Relaxed structures from a DFT study of an O vacancy near the interface of amorphous HfO2 on amorphous InGaZnO4

They can include metastable forms and reference structures, such as a clean host or a free molecule. Learned potentials proposed many of the starting structures, and made any amorphous part.

A reaction's end (Ga20H2Hf40In20O159Zn20), relaxed in HSE06:
261
Lattice="11 0 0 0 11 0 0 0 26.3517" pbc="T T T"
O 7.825 1.009 0.016
O 6.064 8.319 0.069
O 4.318 5.571 0.423
In 1.719 9.324 0.363
O 5.195 10.99 0.431
H 1.603 6.262 0.475
O 3.413 8.204 0.614
Ga 0.813 4.271 0.674
In 9.359 2.181 0.844
O 10.438 5.513 0.843
Zn 5.255 1.926 1.018
O 0.292 7.937 1.335
Zn 6.954 7.304 1.498
O 7.623 9.767 1.466
O 7.226 5.304 1.686
In 4.902 9.399 1.727
In 1.86 1.097 1.828
In 9.669 9.504 1.865
O 0.677 10.369 1.919
Zn 7.271 0.524 2.128
O 1.08 3.109 2.117
Ga 9.086 5.501 2.207
In 3.525 6.318 2.202
O 8.771 7.389 2.202
O 3.71 1.948 2.264
O 6.65 2.379 2.335
O 9.232 1.007 2.633
O 9.319 3.678 2.62
O 3.183 10.287 2.608
O 5.308 7.547 2.662
Ga 0.973 6.984 2.893
Zn 6.223 4.175 2.974
O 5.895 10.657 3.405
Zn 3.2 3.229 3.551
O 4.489 4.767 3.581
O 10.527 5.947 3.605
Zn 4.245 0.591 3.74
Ga 1.756 9.861 3.71
Zn 8.201 2.469 3.801
In 0.138 3.922 3.838
O 9.483 9.556 3.938
O 1.245 0.698 4.095
O 0.963 8.3 4.215
O 7.639 5.958 4.464
In 9.021 7.598 4.467
In 10.176 0.427 4.577
In 5.758 7.164 4.649
O 1.98 4.105 4.747
O 3.653 7.006 4.879
Ga 6.954 10.316 4.87
O 6.813 3.307 4.975
O 7.169 8.558 5.14
O 3.77 1.821 5.206
O 10.254 2.655 5.2
O 8.164 0.731 5.254
O 2.839 9.892 5.31
In 3.589 5.068 5.632
Ga 7.237 4.844 5.87
Zn 5.488 2.159 5.956
In 2.105 0.728 6.134
Ga 3.062 8.242 6.084
O 5.965 0.116 6.274
O 5.625 5.68 6.287
O 9.793 7.461 6.416
Zn 0.314 8.661 6.411
O 0.111 10.635 6.387
O 4.728 8.501 6.895
Ga 10.622 3.082 6.959
Ga 7.726 0.999 7.092
O 1.775 7.539 7.179
O 0.036 4.801 7.447
O 8.291 4.889 7.382
Ga 4.895 10.212 7.481
O 0.982 1.919 7.596
O 3.243 4.645 7.608
Ga 9.694 6.11 7.599
O 6.457 2.28 7.667
Zn 5.605 7.008 7.747
O 9.202 2.162 7.764
O 3.209 10.914 7.813
O 8.484 10.567 7.982
Zn 1.686 5.746 8.075
In 10.421 0.322 8.352
O 7.246 7.28 8.716
In 7.788 3.477 8.922
O 0.644 9.598 8.881
O 5.816 10.475 9.03
Zn 1.989 2.308 9.182
In 7.577 9.217 9.246
Ga 4.162 4.61 9.29
O 4.536 6.495 9.298
O 10.276 6.703 9.312
Ga 2.398 10.092 9.287
Zn 5.473 1.452 9.432
O 3.9 2.757 9.544
O 6.099 4.512 10.021
O 3.64 8.978 10.036
O 2.388 5.49 10.106
Ga 10.921 8.379 10.058
O 2.14 0.544 10.332
O 10.08 0.886 10.324
O 7.168 1.99 10.269
O 9.031 3.998 10.574
In 6.338 6.628 10.565
Ga 3.177 7.209 10.575
O 9.279 9.026 10.585
Ga 9.625 5.73 10.765
O 1.304 2.841 10.935
O 1.397 7.933 11.085
O 6.493 8.809 11.07
Ga 4.945 9.898 11.113
O 5.014 0.731 11.275
In 8.34 0.722 11.349
Zn 0.596 0.617 11.53
In 3.358 1.899 11.577
Ga 1.688 4.484 11.616
O 8.181 6.456 11.618
Zn 6.763 3.386 11.695
O 10.987 5.271 11.908
O 4.551 6.787 11.907
O 3.464 3.979 12.132
In 9.882 3.287 12.449
In 8.582 8.481 12.526
O 0.27 9.968 12.562
O 4.284 9.489 12.802
O 7.939 2.21 12.875
Ga 4.453 5.261 12.897
Ga 1.038 8.347 12.963
O 8.076 10.546 12.986
O 10.768 1.585 13.161
O 6.169 4.554 13.158
O 2.654 1.071 13.337
O 2.002 6.719 13.448
O 10.377 7.519 13.375
Zn 5.532 8.293 13.505
O 1.136 3.941 13.589
Zn 7.756 5.827 13.721
O 7.239 7.666 13.827
Zn 10.271 10.749 13.946
O 9.383 4.63 13.985
Hf 0.212 5.757 14.13
Zn 3.271 10.362 14.146
Hf 1.409 2.147 14.458
Hf 7.414 0.989 14.609
O 4.247 5.53 14.726
O 1.853 8.881 14.734
O 5.648 2.274 15.069
Hf 2.983 7.16 15.264
O 4.715 8.222 15.332
Hf 5.666 4.252 15.396
O 8.952 10.901 15.37
O 0.655 0.328 15.508
O 8.423 2.367 15.711
O 7.34 5.212 15.674
O 6.089 10.845 15.72
O 2.857 2.628 15.849
O 1.635 5.694 15.815
O 0.075 2.794 15.932
O 10.191 6.022 15.919
O 3.343 10.755 16.062
Hf 9.183 4.277 16.188
Hf 4.521 1.275 16.523
Hf 9.986 1.158 16.567
Hf 1.31 9.747 16.709
Hf 5.84 9.049 16.784
O 7.512 8.053 16.939
O 2.401 7.869 17.134
O 10.809 8.264 17.133
O 5.391 4.278 17.335
Hf 0.596 6.413 17.44
Hf 1.757 3.343 17.485
O 10.881 4.337 17.65
O 10.472 10.604 17.806
O 5.096 7.409 17.915
O 5.842 1.459 18.044
O 8.308 4.612 17.956
Hf 9.044 8.75 18.136
Hf 6.743 6.106 18.154
O 9.328 1.967 18.302
O 3.469 2.276 18.261
O 2.251 10.258 18.354
O 2.103 5.142 18.54
O 5.1 9.913 18.531
O 7.955 10.395 18.562
O 1.028 1.974 18.664
Hf 3.537 8.495 19.018
Hf 5.223 3.204 19.148
O 8.129 7.178 19.201
Hf 9.823 3.757 19.293
O 10.586 6.126 19.317
Hf 9.667 0.398 19.643
Hf 2.55 0.831 19.681
O 5.841 5.284 19.701
O 1.663 7.759 19.692
Hf 6.31 0.239 19.754
O 9.981 8.976 19.967
O 6.834 2.486 20.174
O 4.548 1.25 20.372
Hf 1.377 5.752 20.36
O 8.628 4.751 20.529
O 0.517 0.164 20.612
O 2.983 9.905 20.62
O 0.413 4.02 20.718
O 4.26 7.586 20.666
O 9.69 2.184 20.76
O 4.172 3.809 20.78
O 8.111 0.143 20.929
Hf 9.253 6.647 20.905
Hf 0.79 9.117 21.045
O 2.262 1.988 21.385
O 5.992 9.896 21.453
Hf 4.68 5.698 21.59
Hf 7.532 3.53 21.746
O 0.157 6.992 21.742
Hf 0.37 2.225 21.871
O 7.924 7.781 21.874
O 2.546 5.907 21.968
Hf 4.189 9.194 22.246
Hf 4.12 2.301 22.302
O 6.515 5.187 22.294
Hf 7.917 9.734 22.388
O 2.064 8.664 22.615
O 10.102 9.504 22.579
O 4.005 0.2 22.839
O 6.154 2.393 22.863
O 8.948 5.575 22.864
O 5.093 7.34 23.098
O 4.155 4.247 23.188
O 8.689 2.881 23.275
O 0.59 0.779 23.44
Hf 1.517 6.927 23.421
O 0.375 3.364 23.539
Hf 7.274 6.69 23.593
O 8.524 0.052 24.021
O 7.28 8.721 24.106
O 3.264 2.106 24.309
Hf 9.679 4.422 24.369
Hf 10.409 10.349 24.4
O 6.113 0.262 24.524
Hf 7.294 1.94 24.548
O 4 9.224 24.477
O 0.099 6.004 24.591
O 2.962 6.26 24.647
Hf 4.126 0.192 24.859
O 5.917 5.804 24.918
Hf 1.17 1.995 24.982
O 0.65 8.587 24.988
Hf 3.977 4.244 25.145
O 8.574 6.338 25.265
Hf 4.56 7.365 25.291
O 8.233 3.55 25.634
O 5.552 2.992 25.735
Hf 7.27 9.986 25.77
O 10.796 0.737 25.911
O 9.329 9.184 25.93
O 10.713 3.219 25.961
O 2.21 3.663 25.995
Hf 10.239 7.237 25.974
O 2.372 0.374 26.117
H 1.961 6.12 26.171
Zn 6.78 4.698 26.271

A reaction's end (Ga20H2Hf40In20O159Zn20), relaxed in HSE06:
261
Lattice="11 0 0 0 11 0 0 0 26.3517" pbc="T T T"
O 7.872 0.998 0.032
O 6.078 8.307 0.036
In 1.781 9.223 0.338
O 5.151 0.023 0.445
O 4.489 5.475 0.359
Ga 0.908 4.317 0.723
O 3.471 8.076 0.65
In 9.486 2.216 0.842
O 10.303 5.476 0.767
Zn 5.158 1.974 1.003
O 0.5 7.73 1.213
Zn 7.062 7.453 1.537
O 7.522 9.738 1.451
H 1.874 5.245 1.619
O 7.251 5.429 1.691
In 4.923 9.407 1.708
In 1.784 1.004 1.766
In 9.556 9.695 1.908
O 0.625 10.224 1.901
Zn 7.201 0.594 1.992
O 0.744 2.824 1.967
In 3.72 6.293 2.038
O 3.615 1.913 2.232
Ga 9.09 5.497 2.208
O 6.537 2.421 2.346
O 8.901 7.488 2.309
O 9.231 0.927 2.538
O 3.138 10.209 2.622
O 9.211 3.651 2.664
O 5.364 7.579 2.677
Ga 0.693 7.102 2.925
Zn 6.251 4.269 2.964
H 2.3 6.91 3.093
O 5.913 10.677 3.372
Zn 3.28 3.199 3.546
O 4.464 4.83 3.507
O 10.543 5.824 3.563
Zn 4.235 0.555 3.688
In 0.138 3.802 3.743
Ga 1.667 9.83 3.708
Zn 8.065 2.463 3.778
O 9.03 9.748 4.026
O 1.191 0.662 4.062
O 0.519 8.457 4.182
O 7.597 6 4.47
In 8.912 7.688 4.53
In 10.133 0.497 4.596
O 1.995 4.106 4.616
In 5.691 7.206 4.687
Ga 7.127 10.319 4.738
O 6.704 3.377 4.947
O 3.602 7.028 4.946
O 8.133 0.924 5.214
O 3.748 1.773 5.165
O 10.33 2.639 5.216
O 7.067 8.574 5.267
O 2.663 9.799 5.329
In 3.529 5.08 5.622
Zn 5.476 2.131 5.917
Ga 7.189 4.875 5.867
In 2.067 0.714 6.109
O 6.021 0.122 6.205
Ga 3.038 8.231 6.194
O 5.571 5.693 6.292
O 9.757 7.486 6.422
Zn 0.272 8.702 6.45
O 0.053 10.67 6.38
O 4.695 8.525 6.943
Ga 10.625 3.097 6.966
Ga 7.696 1.021 7.067
O 1.702 7.53 7.213
O 8.262 4.908 7.364
Ga 4.941 10.258 7.424
O 0.01 4.817 7.453
O 0.985 1.926 7.593
O 6.433 2.301 7.648
O 3.193 4.644 7.595
Ga 9.663 6.125 7.596
Zn 5.614 7.028 7.743
O 9.191 2.19 7.761
O 3.226 10.923 7.76
O 8.482 10.589 7.94
Zn 1.645 5.745 8.123
In 10.404 0.357 8.354
O 7.257 7.292 8.701
In 7.778 3.493 8.906
O 0.65 9.628 8.856
O 5.831 10.504 8.992
Zn 1.999 2.324 9.168
In 7.579 9.238 9.215
Ga 4.156 4.625 9.268
O 4.526 6.505 9.278
O 10.277 6.718 9.302
Ga 2.417 10.117 9.25
Zn 5.474 1.468 9.412
O 3.906 2.775 9.529
O 6.1 4.533 10.003
Ga 10.928 8.402 10.036
O 3.64 8.994 10.022
O 2.386 5.498 10.105
O 2.151 0.559 10.306
O 10.078 0.91 10.325
O 7.165 2.008 10.257
O 9.018 4.017 10.568
In 6.343 6.644 10.551
Ga 3.178 7.223 10.562
O 9.283 9.052 10.556
Ga 9.629 5.744 10.758
O 1.316 2.85 10.927
O 6.494 8.825 11.04
O 1.397 7.944 11.065
Ga 4.944 9.906 11.101
O 5.016 0.736 11.251
In 8.331 0.735 11.338
Zn 0.608 0.634 11.515
In 3.368 1.911 11.563
Ga 1.697 4.49 11.622
O 8.188 6.481 11.605
Zn 6.785 3.412 11.679
O 10.989 5.273 11.898
O 4.559 6.799 11.887
O 3.479 3.987 12.123
In 9.886 3.294 12.438
In 8.596 8.499 12.507
O 0.278 9.976 12.539
O 4.291 9.496 12.791
O 7.951 2.223 12.863
Ga 4.47 5.273 12.88
Ga 1.048 8.355 12.946
O 8.063 10.554 12.968
O 10.785 1.598 13.15
O 6.189 4.574 13.142
O 2.66 1.079 13.32
O 2.012 6.727 13.426
O 10.386 7.53 13.361
Zn 5.55 8.316 13.498
O 1.152 3.954 13.58
Zn 7.77 5.847 13.722
O 7.256 7.686 13.815
Zn 10.304 10.76 13.939
O 9.393 4.641 13.976
Hf 0.222 5.769 14.12
Zn 3.28 10.373 14.135
Hf 1.424 2.159 14.45
Hf 7.429 0.99 14.595
O 4.263 5.537 14.71
O 1.864 8.888 14.717
O 5.664 2.275 15.047
Hf 3 7.167 15.244
O 4.732 8.229 15.318
O 8.973 10.903 15.347
Hf 5.682 4.254 15.379
O 0.673 0.332 15.495
O 8.437 2.366 15.705
O 7.354 5.219 15.672
O 6.11 10.845 15.706
O 2.872 2.635 15.838
O 1.651 5.705 15.796
O 0.083 2.794 15.919
O 10.21 6.023 15.914
O 3.359 10.764 16.048
Hf 9.206 4.274 16.176
Hf 4.545 1.278 16.51
Hf 10.001 1.155 16.556
Hf 1.328 9.749 16.7
Hf 5.868 9.044 16.771
O 7.541 8.048 16.931
O 2.426 7.869 17.117
O 10.835 8.259 17.129
O 5.404 4.252 17.312
Hf 0.625 6.409 17.434
Hf 1.786 3.338 17.484
O 10.91 4.334 17.637
O 10.5 10.602 17.79
O 8.334 4.602 17.943
O 5.124 7.399 17.888
O 5.87 1.445 18.03
Hf 6.78 6.103 18.132
Hf 9.072 8.739 18.136
O 3.495 2.264 18.249
O 9.356 1.958 18.3
O 2.278 10.249 18.341
O 2.132 5.141 18.528
O 5.127 9.899 18.517
O 7.986 10.387 18.556
O 1.053 1.968 18.659
Hf 3.564 8.48 18.995
Hf 5.26 3.19 19.131
O 8.165 7.162 19.188
Hf 9.853 3.747 19.283
O 10.617 6.116 19.312
Hf 9.702 0.386 19.638
Hf 6.343 0.225 19.747
Hf 2.577 0.818 19.668
O 5.861 5.273 19.667
O 1.687 7.748 19.677
O 10.016 8.988 19.959
O 6.861 2.462 20.171
O 4.575 1.226 20.358
Hf 1.414 5.747 20.359
O 8.65 4.728 20.513
O 0.549 0.155 20.604
O 4.286 7.561 20.635
O 3.008 9.885 20.607
O 0.45 4.009 20.691
O 9.703 2.183 20.773
O 4.198 3.788 20.752
O 8.146 0.136 20.924
Hf 9.295 6.616 20.901
Hf 0.826 9.102 21.046
O 2.297 1.969 21.374
O 6.029 9.88 21.434
Hf 4.719 5.669 21.555
O 0.198 6.984 21.739
Hf 7.588 3.487 21.751
O 7.971 7.78 21.841
Hf 0.406 2.22 21.857
O 2.582 5.889 21.969
Hf 4.221 9.173 22.22
Hf 4.161 2.268 22.278
O 6.557 5.16 22.251
Hf 7.97 9.727 22.377
O 2.106 8.638 22.61
O 10.137 9.504 22.588
O 4.042 0.166 22.824
O 9.005 5.568 22.835
O 6.188 2.368 22.857
O 5.112 7.326 23.059
O 4.183 4.215 23.152
O 8.692 2.895 23.345
O 0.6 0.776 23.43
Hf 1.567 6.904 23.439
O 0.409 3.368 23.503
Hf 7.332 6.67 23.539
O 8.546 0.01 24.039
O 7.307 8.7 24.082
O 3.286 2.068 24.28
Hf 9.693 4.444 24.429
Hf 10.448 10.361 24.407
O 6.127 0.257 24.544
O 4.02 9.192 24.483
Hf 7.276 1.975 24.607
O 0.146 6.007 24.616
O 2.997 6.226 24.683
Hf 4.13 0.168 24.848
O 5.984 5.797 24.844
Hf 1.179 2.039 24.955
O 0.662 8.598 24.968
Hf 3.972 4.204 25.101
O 8.594 6.337 25.209
Hf 4.629 7.328 25.218
O 5.569 2.966 25.701
O 8.239 3.564 25.706
Hf 7.298 9.972 25.723
O 10.812 0.796 25.917
O 10.776 3.308 25.904
O 2.263 3.585 25.981
Hf 10.257 7.231 25.972
O 9.359 9.202 25.997
O 2.369 0.267 26.103
Zn 6.79 4.766 26.281
